Relaxed structures from a DFT study of XeF2 adsorbed on W(110), with half a layer of O in threefold hollows (2×1)

They can include metastable forms and reference structures, such as a clean host or a free molecule. Learned potentials proposed many of the starting structures, and made any amorphous part.

A slab (F2O8W64Xe), relaxed in r2SCAN+rVV10 with the first 32 atoms held:
75
Lattice="10.9511 0 0 -3.6504 10.3248 0 0 0 29" pbc="T T F"
W 0.913 1.291 5
W 3.65 1.291 5
W 6.388 1.291 5
W 9.126 1.291 5
W 0 3.872 5
W 2.738 3.872 5
W 5.476 3.872 5
W 8.213 3.872 5
W -0.913 6.453 5
W 1.825 6.453 5
W 4.563 6.453 5
W 7.301 6.453 5
W -1.825 9.034 5
W 0.913 9.034 5
W 3.65 9.034 5
W 6.388 9.034 5
W 0 0 7.235
W 2.738 0 7.235
W 5.476 0 7.235
W 8.213 0 7.235
W -0.913 2.581 7.235
W 1.825 2.581 7.235
W 4.563 2.581 7.235
W 7.301 2.581 7.235
W -1.825 5.162 7.235
W 0.913 5.162 7.235
W 3.65 5.162 7.235
W 6.388 5.162 7.235
W -2.738 7.744 7.235
W 0 7.744 7.235
W 2.738 7.744 7.235
W 5.476 7.744 7.235
W 0.905 1.301 9.494
W 3.636 1.305 9.477
W 6.37 1.299 9.516
W 9.11 1.303 9.457
W -0.016 3.886 9.496
W 2.724 3.883 9.456
W 5.463 3.878 9.494
W 8.192 3.883 9.461
W -0.931 6.462 9.515
W 1.809 6.465 9.457
W 4.556 6.463 9.493
W 7.286 6.468 9.477
W -1.837 9.041 9.495
W 0.892 9.045 9.462
W 3.635 9.048 9.496
W 6.374 9.045 9.456
W 5.394 0.031 11.686
W 10.863 0.071 11.661
W 1.802 2.583 11.694
W 7.294 2.562 11.706
W 4.434 2.72 11.694
W 9.92 2.686 11.662
W 6.361 5.141 11.703
W 0.93 5.159 11.704
W 3.563 5.234 11.659
W 9.047 5.197 11.681
W -0.004 7.724 11.71
W 5.453 7.745 11.695
W 2.621 7.85 11.66
W 8.088 7.884 11.693
W -0.942 10.303 11.703
W 4.58 10.32 11.702
O 6.839 0.909 12.85
O 4.976 6.095 12.85
O 1.324 0.933 12.851
O 0.421 3.504 12.852
O 5.925 3.502 12.882
O -0.464 6.071 12.851
O -1.375 8.663 12.884
O 4.067 8.663 12.854
F 4.25 0.963 13.193
F 7.893 6.105 13.195
Xe 8.751 2.949 15.415

A slab (F2O8W64Xe), relaxed in r2SCAN+rVV10 with the first 32 atoms held:
75
Lattice="10.9511 0 0 -3.6504 10.3248 0 0 0 29" pbc="T T F"
W 0.913 1.291 5
W 3.65 1.291 5
W 6.388 1.291 5
W 9.126 1.291 5
W 0 3.872 5
W 2.738 3.872 5
W 5.476 3.872 5
W 8.213 3.872 5
W -0.913 6.453 5
W 1.825 6.453 5
W 4.563 6.453 5
W 7.301 6.453 5
W -1.825 9.034 5
W 0.913 9.034 5
W 3.65 9.034 5
W 6.388 9.034 5
W 0 0 7.235
W 2.738 0 7.235
W 5.476 0 7.235
W 8.213 0 7.235
W -0.913 2.581 7.235
W 1.825 2.581 7.235
W 4.563 2.581 7.235
W 7.301 2.581 7.235
W -1.825 5.162 7.235
W 0.913 5.162 7.235
W 3.65 5.162 7.235
W 6.388 5.162 7.235
W -2.738 7.744 7.235
W 0 7.744 7.235
W 2.738 7.744 7.235
W 5.476 7.744 7.235
W 0.904 1.299 9.498
W 3.631 1.304 9.451
W 6.379 1.299 9.498
W 9.106 1.304 9.452
W -0.008 3.877 9.494
W 2.72 3.879 9.455
W 5.467 3.877 9.495
W 8.195 3.879 9.454
W -0.933 6.461 9.487
W 1.805 6.465 9.465
W 4.541 6.461 9.489
W 7.281 6.465 9.465
W -1.826 9.037 9.511
W 0.905 9.04 9.477
W 3.649 9.038 9.51
W 6.381 9.041 9.477
W 5.38 0.141 11.641
W 10.854 0.14 11.641
W 3.548 5.268 11.649
W 9.024 5.269 11.645
W 1.857 2.568 11.712
W 7.332 2.57 11.716
W 4.472 2.656 11.662
W 9.946 2.654 11.661
W 0.911 5.126 11.697
W 6.391 5.127 11.698
W -0.005 7.738 11.727
W 5.469 7.74 11.725
W 2.676 7.769 11.723
W 8.152 7.768 11.725
W -0.901 10.31 11.71
W 4.572 10.312 11.71
O 1.341 0.924 12.848
O 6.814 0.925 12.849
O 0.415 3.483 12.845
O 5.889 3.486 12.849
O -0.471 6.035 12.861
O 5.014 6.041 12.858
O -1.38 8.689 12.885
O 4.094 8.69 12.885
F 1.409 8.108 13.335
F 6.885 8.127 13.329
Xe 2.512 5.211 15.386

A slab (F2O8W64Xe), relaxed in r2SCAN+rVV10 with the first 32 atoms held:
75
Lattice="10.9511 0 0 -3.6504 10.3248 0 0 0 29" pbc="T T F"
W 0.913 1.291 5
W 3.65 1.291 5
W 6.388 1.291 5
W 9.126 1.291 5
W 0 3.872 5
W 2.738 3.872 5
W 5.476 3.872 5
W 8.213 3.872 5
W -0.913 6.453 5
W 1.825 6.453 5
W 4.563 6.453 5
W 7.301 6.453 5
W -1.825 9.034 5
W 0.913 9.034 5
W 3.65 9.034 5
W 6.388 9.034 5
W 0 0 7.235
W 2.738 0 7.235
W 5.476 0 7.235
W 8.213 0 7.235
W -0.913 2.581 7.235
W 1.825 2.581 7.235
W 4.563 2.581 7.235
W 7.301 2.581 7.235
W -1.825 5.162 7.235
W 0.913 5.162 7.235
W 3.65 5.162 7.235
W 6.388 5.162 7.235
W -2.738 7.744 7.235
W 0 7.744 7.235
W 2.738 7.744 7.235
W 5.476 7.744 7.235
W 0.896 1.301 9.515
W 3.63 1.303 9.45
W 6.378 1.301 9.492
W 9.116 1.306 9.483
W -0.016 3.889 9.504
W 2.722 3.887 9.46
W 5.464 3.879 9.489
W 8.196 3.881 9.459
W -0.929 6.464 9.515
W 1.806 6.465 9.45
W 4.553 6.463 9.493
W 7.29 6.468 9.483
W 0.898 9.049 9.46
W 3.64 9.042 9.49
W 6.371 9.043 9.458
W -1.841 9.051 9.505
W 10.88 0.01 11.69
W 5.374 0.111 11.659
W 1.837 2.556 11.709
W 7.263 2.583 11.693
W 4.456 2.667 11.651
W 9.903 2.73 11.7
W 0.932 5.144 11.702
W 6.353 5.147 11.699
W 9.055 5.168 11.691
W 3.549 5.272 11.661
W 0.013 7.716 11.709
W 5.44 7.746 11.696
W 2.63 7.827 11.652
W 8.08 7.893 11.697
W -0.891 10.307 11.702
W 4.528 10.307 11.697
O 1.368 0.902 12.848
O -0.461 6.065 12.848
O 6.816 0.932 12.855
O 0.462 3.502 12.869
O 5.886 3.491 12.866
O 4.986 6.096 12.857
O -1.364 8.662 12.868
O 4.055 8.654 12.865
F 9.753 0.991 13.179
F 7.911 6.109 13.184
Xe 6.716 8.558 15.498

A slab (F2O8W64Xe), relaxed in r2SCAN+rVV10 with the first 32 atoms held:
75
Lattice="10.9511 0 0 -3.6504 10.3248 0 0 0 29" pbc="T T F"
W 0.913 1.291 5
W 3.65 1.291 5
W 6.388 1.291 5
W 9.126 1.291 5
W 0 3.872 5
W 2.738 3.872 5
W 5.476 3.872 5
W 8.213 3.872 5
W -0.913 6.453 5
W 1.825 6.453 5
W 4.563 6.453 5
W 7.301 6.453 5
W -1.825 9.034 5
W 0.913 9.034 5
W 3.65 9.034 5
W 6.388 9.034 5
W 0 0 7.235
W 2.738 0 7.235
W 5.476 0 7.235
W 8.213 0 7.235
W -0.913 2.581 7.235
W 1.825 2.581 7.235
W 4.563 2.581 7.235
W 7.301 2.581 7.235
W -1.825 5.162 7.235
W 0.913 5.162 7.235
W 3.65 5.162 7.235
W 6.388 5.162 7.235
W -2.738 7.744 7.235
W 0 7.744 7.235
W 2.738 7.744 7.235
W 5.476 7.744 7.235
W 0.905 1.294 9.493
W 3.637 1.299 9.453
W 6.38 1.298 9.496
W 9.107 1.303 9.452
W -0.014 3.873 9.487
W 2.718 3.884 9.468
W 5.459 3.891 9.501
W 8.193 3.881 9.452
W -0.916 6.452 9.493
W 1.815 6.461 9.489
W 4.548 6.469 9.518
W 7.287 6.461 9.453
W -1.828 9.038 9.493
W 0.896 9.038 9.462
W 3.647 9.045 9.496
W 6.374 9.048 9.456
W 9.946 2.676 11.646
W 5.384 0.079 11.659
W 10.855 0.083 11.654
W 1.828 2.537 11.697
W 7.317 2.564 11.711
W 4.462 2.669 11.659
W 0.923 5.138 11.741
W 6.395 5.147 11.711
W 3.562 5.171 11.735
W 9.046 5.257 11.65
W 0.02 7.73 11.739
W 5.499 7.717 11.707
W 8.122 7.822 11.651
W 2.648 7.867 11.693
W -0.895 10.303 11.704
W 4.588 10.31 11.703
O 1.335 0.898 12.84
O 6.817 0.921 12.844
O -1.425 8.668 12.842
O 0.425 3.439 12.852
O 5.901 3.49 12.852
O -0.511 6.049 12.872
O 5.009 6.091 12.875
O 4.152 8.681 12.861
F 2.326 5.398 13.387
Xe 1.434 8.315 14.509
F 1.395 8.54 16.685

A slab (F2O8W64Xe), relaxed in r2SCAN+rVV10 with the first 32 atoms held:
75
Lattice="10.9511 0 0 -3.6504 10.3248 0 0 0 29" pbc="T T F"
W 0.913 1.291 5
W 3.65 1.291 5
W 6.388 1.291 5
W 9.126 1.291 5
W 0 3.872 5
W 2.738 3.872 5
W 5.476 3.872 5
W 8.213 3.872 5
W -0.913 6.453 5
W 1.825 6.453 5
W 4.563 6.453 5
W 7.301 6.453 5
W -1.825 9.034 5
W 0.913 9.034 5
W 3.65 9.034 5
W 6.388 9.034 5
W 0 0 7.235
W 2.738 0 7.235
W 5.476 0 7.235
W 8.213 0 7.235
W -0.913 2.581 7.235
W 1.825 2.581 7.235
W 4.563 2.581 7.235
W 7.301 2.581 7.235
W -1.825 5.162 7.235
W 0.913 5.162 7.235
W 3.65 5.162 7.235
W 6.388 5.162 7.235
W -2.738 7.744 7.235
W 0 7.744 7.235
W 2.738 7.744 7.235
W 5.476 7.744 7.235
W 8.194 3.884 9.449
W 0.902 1.299 9.49
W 3.634 1.301 9.458
W 6.373 1.308 9.504
W 9.111 1.306 9.46
W -0.011 3.882 9.492
W 2.727 3.887 9.483
W 5.46 3.883 9.515
W -0.923 6.461 9.489
W 1.808 6.462 9.459
W 4.547 6.47 9.503
W 7.286 6.469 9.46
W -1.836 9.044 9.494
W 0.902 9.05 9.483
W 3.634 9.045 9.515
W 6.369 9.047 9.45
W 9.018 5.246 11.648
W 2.703 0.004 11.694
W 5.342 0.149 11.699
W 10.845 0.086 11.651
W 1.789 2.566 11.699
W 4.491 2.59 11.692
W 7.322 2.563 11.701
W 9.938 2.692 11.661
W 6.399 5.135 11.704
W 0.876 5.165 11.695
W 3.514 5.31 11.701
W -0.035 7.726 11.697
W 5.493 7.725 11.698
W 2.665 7.752 11.692
W 8.109 7.854 11.664
W 4.576 10.298 11.708
O 5.931 3.484 12.846
O 4.105 8.645 12.847
O 1.322 0.91 12.866
O 6.85 0.92 12.868
O 0.425 3.514 12.858
O -0.505 6.072 12.867
O 5.027 6.082 12.867
O -1.392 8.684 12.854
F 3.361 3.56 13.182
F 1.533 8.72 13.181
Xe 7.606 6.89 15.411

A slab (F2O8W64Xe), relaxed in r2SCAN+rVV10 with the first 32 atoms held:
75
Lattice="10.9511 0 0 -3.6504 10.3248 0 0 0 29" pbc="T T F"
W 0.913 1.291 5
W 3.65 1.291 5
W 6.388 1.291 5
W 9.126 1.291 5
W 0 3.872 5
W 2.738 3.872 5
W 5.476 3.872 5
W 8.213 3.872 5
W -0.913 6.453 5
W 1.825 6.453 5
W 4.563 6.453 5
W 7.301 6.453 5
W -1.825 9.034 5
W 0.913 9.034 5
W 3.65 9.034 5
W 6.388 9.034 5
W 0 0 7.235
W 2.738 0 7.235
W 5.476 0 7.235
W 8.213 0 7.235
W -0.913 2.581 7.235
W 1.825 2.581 7.235
W 4.563 2.581 7.235
W 7.301 2.581 7.235
W -1.825 5.162 7.235
W 0.913 5.162 7.235
W 3.65 5.162 7.235
W 6.388 5.162 7.235
W -2.738 7.744 7.235
W 0 7.744 7.235
W 2.738 7.744 7.235
W 5.476 7.744 7.235
W 0.904 1.296 9.495
W 3.632 1.298 9.454
W 6.38 1.296 9.494
W 9.107 1.298 9.454
W -0.022 3.881 9.487
W 2.717 3.884 9.465
W 5.454 3.881 9.487
W 8.193 3.884 9.466
W -0.914 6.456 9.512
W 1.817 6.459 9.478
W 4.562 6.456 9.512
W 7.293 6.459 9.478
W -1.834 9.043 9.497
W 0.893 9.047 9.451
W 3.642 9.042 9.498
W 6.369 9.048 9.451
W 4.462 2.688 11.644
W 9.938 2.689 11.645
W 2.64 7.884 11.641
W 8.117 7.884 11.637
W 5.384 0.075 11.661
W 10.859 0.076 11.661
W 1.825 2.546 11.7
W 7.301 2.545 11.699
W 0.904 5.157 11.728
W 3.586 5.184 11.727
W 6.382 5.157 11.728
W 9.062 5.186 11.729
W 0.011 7.73 11.709
W 5.485 7.73 11.709
W -0.881 10.314 11.714
W 4.594 10.313 11.714
O 1.327 0.904 12.848
O 6.803 0.903 12.847
O -1.392 8.67 12.846
O 4.078 8.67 12.848
O 0.441 3.454 12.862
O 5.916 3.454 12.86
O -0.47 6.109 12.886
O 5.004 6.107 12.884
F 2.319 5.539 13.332
F 7.794 5.525 13.338
Xe 6.828 8.44 15.392

A slab (F2O8W64Xe), relaxed in rev-vdW-DF2 with the first 32 atoms held:
75
Lattice="10.9873 0 0 -3.6624 10.3589 0 0 0 29.0957" pbc="T T F"
W 0.916 1.295 5.017
W 3.662 1.295 5.017
W 6.409 1.295 5.017
W 9.156 1.295 5.017
W 0 3.885 5.017
W 2.747 3.885 5.017
W 5.494 3.885 5.017
W 8.24 3.885 5.017
W -0.916 6.474 5.017
W 1.831 6.474 5.017
W 4.578 6.474 5.017
W 7.325 6.474 5.017
W -1.831 9.064 5.017
W 0.916 9.064 5.017
W 3.662 9.064 5.017
W 6.409 9.064 5.017
W 0 0 7.259
W 2.747 0 7.259
W 5.494 0 7.259
W 8.24 0 7.259
W -0.916 2.59 7.259
W 1.831 2.59 7.259
W 4.578 2.59 7.259
W 7.325 2.59 7.259
W -1.831 5.179 7.259
W 0.916 5.179 7.259
W 3.662 5.179 7.259
W 6.409 5.179 7.259
W -2.747 7.77 7.259
W 0 7.77 7.259
W 2.747 7.77 7.259
W 5.494 7.77 7.259
W 0.905 1.302 9.519
W 3.644 1.305 9.487
W 6.391 1.313 9.534
W 9.14 1.311 9.488
W -0.01 3.894 9.522
W 2.737 3.901 9.512
W 5.476 3.896 9.544
W 8.22 3.898 9.477
W -0.926 6.481 9.518
W 1.813 6.484 9.487
W 4.559 6.492 9.533
W 7.309 6.491 9.488
W -1.842 9.073 9.523
W 0.906 9.081 9.512
W 3.645 9.075 9.544
W 6.389 9.078 9.478
W 2.708 0.006 11.729
W 10.875 0.092 11.689
W 5.355 0.153 11.737
W 1.791 2.578 11.732
W 4.504 2.604 11.73
W 7.342 2.575 11.733
W 9.964 2.705 11.696
W 0.876 5.184 11.729
W 6.415 5.156 11.735
W 3.522 5.331 11.739
W 9.043 5.27 11.686
W -0.041 7.756 11.731
W 2.672 7.783 11.73
W 5.508 7.754 11.73
W 8.13 7.884 11.698
W 4.585 10.336 11.739
O 1.324 0.917 12.909
O 6.875 0.928 12.911
O 0.421 3.526 12.9
O 5.956 3.5 12.891
O -0.507 6.096 12.909
O 5.045 6.108 12.91
O -1.405 8.712 12.897
O 4.124 8.678 12.891
F 3.373 3.56 13.244
F 1.538 8.734 13.243
Xe 7.634 6.878 15.54

A slab (F2O8W64Xe), relaxed in vdW-DF2 with the first 32 atoms held:
75
Lattice="11.2424 0 0 -3.7475 10.5994 0 0 0 29.7714" pbc="T T F"
W 0.937 1.325 5.133
W 3.747 1.325 5.133
W 6.558 1.325 5.133
W 9.369 1.325 5.133
W 0 3.975 5.133
W 2.811 3.975 5.133
W 5.622 3.975 5.133
W 8.431 3.975 5.133
W -0.937 6.625 5.133
W 1.873 6.625 5.133
W 4.684 6.625 5.133
W 7.495 6.625 5.133
W -1.874 9.274 5.133
W 0.937 9.274 5.133
W 3.747 9.274 5.133
W 6.558 9.274 5.133
W 0 0 7.428
W 2.811 0 7.428
W 5.622 0 7.428
W 8.431 0 7.428
W -0.937 2.65 7.428
W 1.873 2.65 7.428
W 4.684 2.65 7.428
W 7.495 2.65 7.428
W -1.874 5.299 7.428
W 0.937 5.299 7.428
W 3.747 5.299 7.428
W 6.558 5.299 7.428
W -2.811 7.95 7.428
W 0 7.95 7.428
W 2.811 7.95 7.428
W 5.622 7.95 7.428
W 0.932 1.335 9.746
W 3.733 1.335 9.709
W 9.353 1.343 9.708
W -0.009 3.987 9.744
W 2.803 3.994 9.739
W 8.411 3.99 9.695
W -0.941 6.634 9.745
W 1.859 6.634 9.71
W 7.479 6.643 9.707
W -1.883 9.287 9.744
W 0.929 9.293 9.739
W 6.538 9.29 9.695
W 6.539 1.347 9.762
W 5.604 3.987 9.772
W 4.665 6.646 9.761
W 3.73 9.287 9.772
W 11.114 0.082 11.961
W 5.46 0.169 12.024
W 1.838 2.613 11.996
W 7.535 2.626 12.007
W 4.601 2.656 12.014
W 10.181 2.767 11.965
W 0.91 5.291 12.005
W 6.582 5.268 12.011
W 9.24 5.38 11.958
W 3.585 5.467 12.026
W -0.036 7.912 11.995
W 5.659 7.926 12.004
W 2.726 7.955 12.014
W 8.305 8.067 11.964
W -0.963 10.591 12.004
W 4.709 10.568 12.015
O 1.347 0.918 13.185
O 7.052 0.948 13.19
O 0.436 3.587 13.173
O 6.11 3.572 13.164
O -0.528 6.217 13.185
O 5.181 6.248 13.189
O -1.435 8.891 13.17
O 4.235 8.87 13.164
F 3.524 3.743 13.561
F 1.646 9.038 13.559
Xe 7.829 6.998 16.029
